Relaxed structures from a DFT study of Ti on Si's site at the Frank partial of interstitial type in Si (Fd-3m)

They can include metastable forms and reference structures, such as a clean host or a free molecule. Learned potentials proposed many of the starting structures, and made any amorphous part.

The defect in the dipole's cell (Si623Ti, charge +2), relaxed in r2SCAN:
624
Lattice="20.0514 -20.3168 -0.0005 20.2121 20.3168 -0.0013 0 0 15.3992" pbc="T T T"
Si 25.356 -12.394 0.021
Si 18.651 -9.755 0.02
Si 14.123 -9.153 0.009
Si 20.9 -9.008 0.037
Si 14.141 -6.763 0.044
Si 25.569 6.791 0.03
Si 18.802 9.015 0.032
Si 25.584 9.184 -0.003
Si 21.05 9.766 0.012
Si 14.337 12.387 0.017
Si 25.371 -10.05 0.052
Si 27.658 -9.528 0.09
Si 27.653 -7.146 0.096
Si 20.928 -6.656 0.07
Si 29.918 -6.569 0.098
Si 23.208 -5.972 0.084
Si 16.375 -5.894 0.065
Si 29.971 -4.171 0.11
Si 23.255 -3.595 0.114
Si 16.39 -3.515 0.112
Si 25.552 -2.908 0.122
Si 11.803 -2.812 0.12
Si 18.669 -2.737 0.116
Ti 30.394 -0.174 0.072
Si 21.049 2.749 0.111
Si 27.947 2.882 0.093
Si 23.328 3.53 0.095
Si 16.458 3.599 0.129
Si 23.337 5.911 0.053
Si 16.5 5.974 0.091
Si 9.775 6.556 0.126
Si 18.78 6.664 0.068
Si 12.043 7.134 0.11
Si 12.038 9.518 0.09
Si 14.326 10.043 0.052
Si 25.578 -0.49 0.186
Si 18.723 -0.366 0.177
Si 21.001 0.377 0.168
Si 14.17 2.892 0.16
Si 9.758 4.157 0.175
Si 27.816 0.371 0.286
Si 14.181 0.472 0.272
Si 11.917 -0.295 0.424
Si 8.292 -1.339 1.474
Si 31.509 1.562 1.49
Si 6.003 -1.135 1.601
Si 33.729 -1.12 1.68
Si 5.946 1.128 1.667
Si 33.741 1.153 1.68
Si 3.835 1.958 1.747
Si 37.79 1.981 1.743
Si 22.074 18.348 1.738
Si 19.727 -19.146 1.762
Si 17.554 -15.993 1.849
Si 6.382 -4.766 1.842
Si 8.501 -3.635 1.842
Si 35.84 -1.952 1.764
Si 22.128 16.007 1.837
Si 19.922 19.158 1.757
Si 24.113 -16.058 1.879
Si 19.751 -15.202 1.865
Si 26.44 -13.25 1.946
Si 13.105 -13.151 1.884
Si 19.752 -12.869 1.904
Si 15.284 -12.202 1.899
Si 21.988 -12.142 1.923
Si 15.286 -9.85 1.932
Si 10.811 -9.563 1.897
Si 17.512 -9.004 1.949
Si 10.86 -7.184 1.892
Si 33.348 -4.771 1.921
Si 35.636 -4.256 1.878
Si 31.23 3.804 1.893
Si 6.36 4.739 1.905
Si 33.349 4.853 1.859
Si 28.844 7.232 1.891
Si 22.199 9.028 1.939
Si 28.889 9.609 1.895
Si 24.425 9.889 1.919
Si 17.706 12.148 1.916
Si 24.431 12.246 1.885
Si 19.942 12.878 1.895
Si 26.613 13.225 1.867
Si 19.933 15.21 1.855
Si 28.74 -10.444 2.02
Si 22.012 -9.806 1.959
Si 24.289 -9.181 1.979
Si 31 -7.496 2.017
Si 24.313 -6.816 2.007
Si 17.529 -6.645 1.986
Si 26.597 -6.206 2.025
Si 12.983 -6.026 1.973
Si 19.791 -5.875 1.999
Si 26.644 -3.797 2.045
Si 12.972 -3.592 2.035
Si 19.827 -3.512 2.035
Si 22.119 -2.785 2.043
Si 15.234 -2.735 2.044
Si 24.496 2.75 2.018
Si 19.893 3.526 2.032
Si 26.749 3.622 2.007
Si 19.923 5.89 1.995
Si 26.731 6.061 1.957
Si 13.11 6.202 2.038
Si 22.185 6.666 1.974
Si 15.393 6.819 2.013
Si 8.696 7.492 2.036
Si 15.413 9.182 1.98
Si 17.689 9.812 1.955
Si 10.958 10.438 2.017
Si 13.262 13.227 1.953
Si 28.933 -3.176 2.07
Si 22.171 -0.41 2.082
Si 17.581 0.42 2.109
Si 24.458 0.35 2.109
Si 17.604 2.796 2.055
Si 10.792 3.152 2.134
Si 13.074 3.795 2.076
Si 15.312 -0.34 2.169
Si 28.885 -0.72 2.327
Si 10.874 0.715 2.425
Si 8.819 -0.07 3.338
Si 30.926 0.165 3.28
Si 5.024 -1.925 3.549
Si 32.532 -1.567 3.6
Si 7.143 1.594 3.589
Si 34.694 1.956 3.613
Si 20.743 -18.341 3.694
Si 2.865 -1.158 3.655
Si 36.842 -1.143 3.684
Si 2.831 1.157 3.675
Si 36.834 1.173 3.687
Si 18.926 18.348 3.695
Si 20.825 -15.998 3.786
Si 23.044 -15.261 3.807
Si 16.476 -15.218 3.785
Si 16.438 -12.895 3.821
Si 23.076 -12.946 3.845
Si 18.649 -12.092 3.835
Si 11.96 -10.211 3.827
Si 9.71 -6.535 3.807
Si 5.179 -4.215 3.758
Si 9.729 -4.143 3.791
Si 32.258 -3.864 3.815
Si 7.439 3.881 3.826
Si 29.972 4.226 3.818
Si 34.521 4.249 3.777
Si 29.986 6.604 3.82
Si 32.129 7.744 3.81
Si 25.584 9.185 3.848
Si 27.741 10.259 3.821
Si 21.053 12.108 3.824
Si 27.786 12.624 3.799
Si 16.619 12.948 3.842
Si 23.264 12.919 3.806
Si 23.223 15.241 3.768
Si 16.648 15.264 3.804
Si 18.865 16.005 3.78
Si 25.358 -12.391 3.871
Si 25.374 -10.046 3.903
Si 18.655 -9.75 3.871
Si 27.661 -9.521 3.94
Si 14.123 -9.153 3.86
Si 20.903 -9.004 3.887
Si 14.141 -6.763 3.895
Si 20.931 -6.652 3.921
Si 23.211 -5.966 3.935
Si 16.376 -5.893 3.915
Si 27.923 2.859 3.94
Si 23.332 3.527 3.94
Si 23.338 5.91 3.9
Si 16.5 5.975 3.94
Si 18.78 6.664 3.917
Si 25.569 6.792 3.88
Si 18.802 9.016 3.882
Si 12.037 9.518 3.94
Si 21.051 9.767 3.861
Si 14.328 10.037 3.907
Si 14.341 12.379 3.876
Si 27.658 -7.137 3.95
Si 29.924 -6.557 3.954
Si 29.946 -4.154 3.994
Si 23.263 -3.589 3.964
Si 16.391 -3.514 3.961
Si 25.555 -2.884 3.98
Si 11.803 -2.812 3.97
Si 18.672 -2.736 3.963
Si 18.734 -0.366 4.019
Si 21.018 0.377 4.004
Si 21.052 2.749 3.956
Si 14.17 2.892 4.009
Si 16.458 3.6 3.978
Si 9.757 4.157 4.025
Si 9.774 6.556 3.976
Si 12.043 7.134 3.96
Si 25.58 -0.459 4.066
Si 14.179 0.472 4.12
Si 27.853 0.336 4.202
Si 11.916 -0.296 4.273
Si 8.289 -1.339 5.324
Si 31.377 1.376 5.341
Si 5.999 -1.135 5.453
Si 33.725 -1.104 5.535
Si 5.938 1.128 5.522
Si 33.666 1.162 5.49
Si 19.748 -19.146 5.63
Si 35.833 -1.945 5.605
Si 3.824 1.957 5.606
Si 37.819 1.984 5.623
Si 22.078 18.347 5.594
Si 19.929 19.158 5.618
Si 24.111 -16.059 5.73
Si 17.562 -15.989 5.706
Si 19.757 -15.2 5.719
Si 13.086 -13.19 5.732
Si 15.269 -12.222 5.749
Si 10.859 -7.184 5.744
Si 6.381 -4.765 5.694
Si 33.33 -4.731 5.746
Si 35.627 -4.25 5.721
Si 8.5 -3.635 5.693
Si 31.197 3.673 5.706
Si 33.313 4.8 5.705
Si 28.886 9.612 5.75
Si 24.431 12.247 5.736
Si 19.943 12.878 5.747
Si 26.613 13.225 5.72
Si 19.936 15.21 5.709
Si 22.13 16.006 5.689
Si 26.439 -13.25 5.796
Si 19.755 -12.868 5.756
Si 21.99 -12.141 5.774
Si 15.278 -9.865 5.782
Si 22.012 -9.805 5.809
Si 10.81 -9.563 5.75
Si 24.288 -9.181 5.829
Si 17.506 -9.012 5.799
Si 17.525 -6.651 5.836
Si 12.982 -6.026 5.823
Si 19.788 -5.878 5.848
Si 6.359 4.739 5.754
Si 19.923 5.889 5.843
Si 26.725 6.055 5.808
Si 22.185 6.665 5.823
Si 28.836 7.237 5.751
Si 22.199 9.027 5.788
Si 15.414 9.179 5.833
Si 17.69 9.811 5.806
Si 24.425 9.889 5.77
Si 17.708 12.147 5.769
Si 13.255 13.255 5.79
Si 28.74 -10.442 5.869
Si 31.001 -7.493 5.869
Si 24.311 -6.817 5.857
Si 26.592 -6.201 5.876
Si 26.633 -3.793 5.902
Si 12.972 -3.592 5.884
Si 19.824 -3.515 5.883
Si 28.91 -3.147 5.947
Si 22.114 -2.786 5.891
Si 15.234 -2.735 5.893
Si 22.153 -0.41 5.935
Si 17.604 2.795 5.902
Si 24.483 2.751 5.873
Si 19.893 3.525 5.878
Si 26.739 3.615 5.86
Si 13.075 3.795 5.925
Si 13.111 6.202 5.888
Si 15.394 6.816 5.864
Si 8.696 7.493 5.885
Si 10.958 10.44 5.865
Si 15.313 -0.341 6.014
Si 17.582 0.419 5.95
Si 24.428 0.353 5.969
Si 10.793 3.152 5.983
Si 28.843 -0.706 6.216
Si 10.878 0.715 6.273
Si 8.823 -0.07 7.185
Si 30.858 0.092 7.205
Si 5.023 -1.924 7.402
Si 7.15 1.595 7.434
Si 32.527 -1.575 7.456
Si 2.864 -1.157 7.512
Si 36.819 -1.142 7.536
Si 2.823 1.157 7.54
Si 36.779 1.174 7.525
Si 34.623 1.943 7.453
Si 18.909 18.352 7.546
Si 20.732 -18.343 7.571
Si 20.824 -16 7.641
Si 16.462 -15.227 7.634
Si 5.178 -4.214 7.61
Si 9.73 -4.144 7.641
Si 29.967 4.176 7.648
Si 34.504 4.238 7.626
Si 23.223 15.242 7.62
Si 18.857 16.008 7.628
Si 23.044 -15.262 7.658
Si 16.429 -12.904 7.671
Si 23.075 -12.947 7.697
Si 25.357 -12.392 7.721
Si 18.642 -12.098 7.684
Si 11.959 -10.224 7.676
Si 18.65 -9.756 7.721
Si 14.119 -9.16 7.71
Si 20.898 -9.009 7.737
Si 14.138 -6.769 7.744
Si 9.71 -6.535 7.658
Si 32.254 -3.87 7.667
Si 7.44 3.882 7.675
Si 29.99 6.569 7.659
Si 25.566 6.791 7.73
Si 32.124 7.727 7.659
Si 18.803 9.014 7.733
Si 25.583 9.184 7.698
Si 21.051 9.765 7.712
Si 27.741 10.257 7.676
Si 21.053 12.107 7.675
Si 14.335 12.395 7.717
Si 27.786 12.622 7.652
Si 23.264 12.919 7.658
Si 16.617 12.952 7.69
Si 16.639 15.268 7.65
Si 25.372 -10.048 7.752
Si 27.66 -9.522 7.789
Si 27.655 -7.138 7.798
Si 20.925 -6.658 7.77
Si 29.922 -6.558 7.805
Si 23.204 -5.971 7.785
Si 16.373 -5.897 7.764
Si 29.939 -4.158 7.841
Si 23.249 -3.595 7.816
Si 16.388 -3.517 7.81
Si 25.534 -2.887 7.833
Si 11.804 -2.812 7.82
Si 18.667 -2.739 7.812
Si 21.044 2.748 7.806
Si 27.901 2.833 7.795
Si 23.321 3.53 7.791
Si 16.46 3.596 7.827
Si 23.334 5.911 7.751
Si 16.502 5.971 7.79
Si 9.775 6.556 7.824
Si 18.781 6.663 7.767
Si 12.044 7.134 7.808
Si 12.038 9.519 7.788
Si 14.325 10.048 7.751
Si 25.529 -0.464 7.93
Si 18.718 -0.367 7.867
Si 20.992 0.376 7.85
Si 14.171 2.891 7.858
Si 9.758 4.157 7.874
Si 14.184 0.471 7.969
Si 11.92 -0.296 8.122
Si 27.787 0.309 8.058
Si 8.295 -1.339 9.173
Si 31.351 1.347 9.227
Si 6.007 -1.135 9.302
Si 33.7 -1.107 9.404
Si 5.953 1.128 9.37
Si 33.636 1.158 9.364
Si 22.063 18.351 9.445
Si 19.685 -19.145 9.489
Si 6.382 -4.764 9.543
Si 8.502 -3.634 9.542
Si 35.812 -1.943 9.463
Si 3.842 1.958 9.451
Si 37.733 1.972 9.491
Si 22.125 16.008 9.538
Si 19.909 19.159 9.472
Si 24.114 -16.057 9.58
Si 17.545 -15.999 9.557
Si 19.744 -15.207 9.568
Si 13.081 -13.203 9.583
Si 26.44 -13.25 9.645
Si 19.746 -12.875 9.606
Si 15.262 -12.23 9.598
Si 21.983 -12.147 9.623
Si 15.274 -9.872 9.632
Si 10.81 -9.571 9.598
Si 17.501 -9.018 9.648
Si 10.86 -7.19 9.592
Si 33.326 -4.732 9.598
Si 35.623 -4.249 9.572
Si 31.185 3.653 9.551
Si 6.362 4.74 9.604
Si 33.301 4.785 9.559
Si 28.848 7.208 9.599
Si 22.199 9.027 9.64
Si 28.892 9.592 9.598
Si 24.425 9.888 9.62
Si 17.706 12.15 9.617
Si 24.431 12.246 9.586
Si 19.941 12.88 9.596
Si 26.611 13.228 9.569
Si 13.254 13.254 9.64
Si 19.931 15.212 9.558
Si 28.74 -10.443 9.717
Si 22.006 -9.811 9.659
Si 24.283 -9.186 9.678
Si 31 -7.499 9.716
Si 24.305 -6.823 9.706
Si 17.52 -6.656 9.685
Si 26.586 -6.208 9.725
Si 12.982 -6.029 9.672
Si 19.782 -5.884 9.698
Si 26.622 -3.802 9.747
Si 12.972 -3.594 9.734
Si 19.816 -3.52 9.734
Si 22.102 -2.792 9.743
Si 15.234 -2.736 9.743
Si 24.469 2.749 9.723
Si 19.893 3.525 9.732
Si 26.725 3.617 9.705
Si 19.922 5.888 9.695
Si 26.723 6.052 9.657
Si 13.111 6.201 9.736
Si 22.184 6.665 9.675
Si 15.394 6.817 9.71
Si 8.697 7.492 9.734
Si 15.414 9.18 9.675
Si 17.689 9.812 9.654
Si 10.959 10.436 9.714
Si 28.898 -3.154 9.79
Si 22.112 -0.415 9.784
Si 17.582 0.418 9.806
Si 24.364 0.351 9.809
Si 17.604 2.794 9.755
Si 10.794 3.152 9.833
Si 13.076 3.795 9.774
Si 15.313 -0.341 9.867
Si 28.826 -0.713 10.045
Si 10.881 0.715 10.123
Si 8.827 -0.071 11.036
Si 30.803 0.108 11.125
Si 5.026 -1.924 11.248
Si 32.484 -1.567 11.322
Si 7.155 1.594 11.287
Si 20.742 -18.343 11.394
Si 2.869 -1.158 11.354
Si 36.793 -1.145 11.399
Si 2.831 1.157 11.373
Si 36.684 1.171 11.412
Si 34.49 1.907 11.388
Si 18.889 18.354 11.401
Si 20.823 -16 11.487
Si 23.043 -15.262 11.507
Si 16.447 -15.241 11.485
Si 16.419 -12.914 11.521
Si 23.074 -12.947 11.545
Si 18.633 -12.105 11.534
Si 11.959 -10.226 11.525
Si 9.71 -6.536 11.505
Si 5.178 -4.214 11.458
Si 9.73 -4.144 11.489
Si 32.25 -3.87 11.519
Si 7.442 3.882 11.526
Si 29.983 4.146 11.511
Si 34.485 4.216 11.483
Si 30.001 6.546 11.517
Si 32.123 7.724 11.509
Si 25.584 9.183 11.548
Si 27.742 10.256 11.517
Si 21.052 12.107 11.523
Si 27.787 12.621 11.496
Si 23.264 12.919 11.506
Si 16.616 12.952 11.54
Si 23.222 15.242 11.467
Si 16.638 15.27 11.501
Si 18.854 16.009 11.478
Si 25.357 -12.394 11.57
Si 25.37 -10.05 11.601
Si 18.644 -9.763 11.57
Si 27.659 -9.527 11.638
Si 14.119 -9.161 11.559
Si 20.893 -9.015 11.586
Si 27.653 -7.145 11.645
Si 14.138 -6.769 11.594
Si 20.919 -6.664 11.62
Si 23.197 -5.98 11.633
Si 16.372 -5.897 11.615
Si 27.892 2.833 11.631
Si 23.324 3.53 11.647
Si 23.336 5.911 11.604
Si 16.5 5.974 11.64
Si 18.78 6.663 11.617
Si 25.568 6.79 11.581
Si 18.802 9.015 11.582
Si 12.038 9.516 11.637
Si 21.05 9.766 11.561
Si 14.327 10.039 11.598
Si 14.337 12.382 11.56
Si 29.921 -6.57 11.651
Si 29.937 -4.174 11.674
Si 23.241 -3.605 11.665
Si 16.387 -3.518 11.662
Si 25.526 -2.903 11.68
Si 11.804 -2.812 11.669
Si 18.666 -2.739 11.665
Si 25.461 -0.484 11.748
Si 18.719 -0.367 11.726
Si 20.995 0.376 11.715
Si 21.046 2.748 11.661
Si 14.171 2.892 11.709
Si 16.459 3.599 11.678
Si 9.759 4.157 11.724
Si 9.775 6.556 11.674
Si 12.044 7.133 11.658
Si 27.676 0.318 11.813
Si 14.183 0.472 11.821
Si 11.92 -0.296 11.973
Si 8.294 -1.34 13.022
Si 6.006 -1.135 13.15
Si 5.948 1.128 13.217
Si 19.724 -19.148 13.313
Si 35.764 -1.934 13.318
Si 33.634 -1.109 13.288
Si 33.398 1.153 13.303
Si 3.836 1.958 13.295
Si 37.785 1.975 13.297
Si 22.074 18.347 13.288
Si 19.924 19.157 13.309
Si 24.113 -16.058 13.428
Si 17.551 -15.998 13.401
Si 19.747 -15.205 13.415
Si 13.075 -13.207 13.434
Si 15.258 -12.231 13.448
Si 10.81 -9.565 13.445
Si 10.859 -7.186 13.44
Si 6.383 -4.766 13.391
Si 33.336 -4.763 13.432
Si 35.621 -4.247 13.421
Si 8.502 -3.635 13.391
Si 31.028 1.194 13.351
Si 31.188 3.573 13.416
Si 33.28 4.777 13.406
Si 28.846 7.224 13.437
Si 28.89 9.602 13.44
Si 24.431 12.246 13.434
Si 19.941 12.879 13.444
Si 26.613 13.225 13.416
Si 19.931 15.211 13.405
Si 22.127 16.006 13.386
Si 26.439 -13.251 13.495
Si 19.748 -12.873 13.454
Si 21.984 -12.146 13.472
Si 15.275 -9.872 13.482
Si 22.007 -9.811 13.508
Si 24.283 -9.188 13.528
Si 17.502 -9.017 13.498
Si 17.522 -6.654 13.536
Si 12.982 -6.027 13.521
Si 19.784 -5.882 13.549
Si 6.361 4.739 13.454
Si 19.922 5.89 13.545
Si 26.73 6.055 13.508
Si 22.184 6.666 13.525
Si 22.199 9.028 13.489
Si 15.413 9.181 13.528
Si 17.689 9.811 13.504
Si 24.425 9.889 13.469
Si 17.706 12.148 13.466
Si 13.257 13.232 13.482
Si 28.738 -10.445 13.567
Si 31 -7.505 13.564
Si 24.304 -6.826 13.554
Si 26.586 -6.217 13.571
Si 26.634 -3.814 13.592
Si 12.972 -3.592 13.584
Si 19.819 -3.518 13.585
Si 28.909 -3.158 13.613
Si 22.108 -2.79 13.594
Si 15.233 -2.735 13.594
Si 22.134 -0.413 13.649
Si 17.603 2.795 13.605
Si 24.486 2.75 13.578
Si 19.892 3.526 13.583
Si 26.746 3.617 13.556
Si 13.075 3.795 13.625
Si 13.111 6.202 13.588
Si 15.393 6.818 13.562
Si 8.696 7.49 13.584
Si 10.958 10.432 13.564
Si 28.831 -0.671 13.652
Si 15.312 -0.34 13.719
Si 17.58 0.42 13.66
Si 24.401 0.352 13.671
Si 10.793 3.152 13.683
Si 10.879 0.715 13.973
Si 8.824 -0.071 14.885
Si 5.026 -1.925 15.097
Si 7.151 1.594 15.135
Si 34.61 1.936 15.128
Si 20.743 -18.342 15.239
Si 32.466 -1.665 15.214
Si 2.868 -1.158 15.202
Si 36.817 -1.149 15.225
Si 2.832 1.157 15.222
Si 36.772 1.168 15.207
Si 18.908 18.35 15.236
Si 20.824 -16 15.335
Si 16.458 -15.228 15.329
Si 5.179 -4.215 15.307
Si 9.73 -4.144 15.339
Si 30.013 4.217 15.349
Si 34.499 4.235 15.316
Si 27.787 12.621 15.346
Si 23.223 15.241 15.317
Si 16.639 15.267 15.347
Si 18.857 16.006 15.326
Si 23.044 -15.262 15.356
Si 16.429 -12.903 15.367
Si 23.074 -12.947 15.394
Si 18.642 -12.097 15.382
Si 11.963 -10.211 15.373
Si 9.71 -6.536 15.355
Si 32.302 -3.954 15.383
Si 7.441 3.882 15.375
Si 30.001 6.596 15.358
Si 32.131 7.746 15.358
Si 27.743 10.255 15.366
Si 21.052 12.107 15.373
Si 23.264 12.919 15.356
Si 16.617 12.95 15.388
